Relaxed crystal structures

Cu2VO5 (P21/c), relaxed in r2SCAN+U:
{"group": "P2_1/n", "cell": {"a": 8.144, "b": 8.971, "c": 5.598, "beta": 88.84}, "sites": [["Cu", "4e", 0.0022, -0.0028, 0.248], ["Cu", "4e", 0.3585, 0.0981, -0.0361], ["V", "4e", 0.2693, 0.7487, 0.0111], ["O", "4e", 0.1233, 0.071, -0.0047], ["O", "4e", 0.3711, 0.5713, 0.0052], ["O", "4e", 0.4032, 0.8981, 0.0715], ["O", "4e", 0.1295, 0.743, 0.2269], ["O", "4e", 0.1758, 0.7667, 0.7469]]}

Cu3V2O8 (P-1), relaxed in PBE0:
{"group": "P-1", "cell": {"a": 5.097, "b": 5.72, "c": 6.482, "alpha": 71.1, "beta": 87.97, "gamma": 67.8}, "sites": [["Cu", "1a", 0, 0, 0], ["Cu", "2i", 0.263, 0.1767, 0.3314], ["V", "2i", 0.3582, 0.3309, 0.7887], ["O", "2i", 0.1361, 0.6408, 0.6585], ["O", "2i", 0.2185, 0.1998, 0.0294], ["O", "2i", 0.3222, 0.6708, 0.1564], ["O", "2i", 0.3802, 0.1347, 0.625]]}
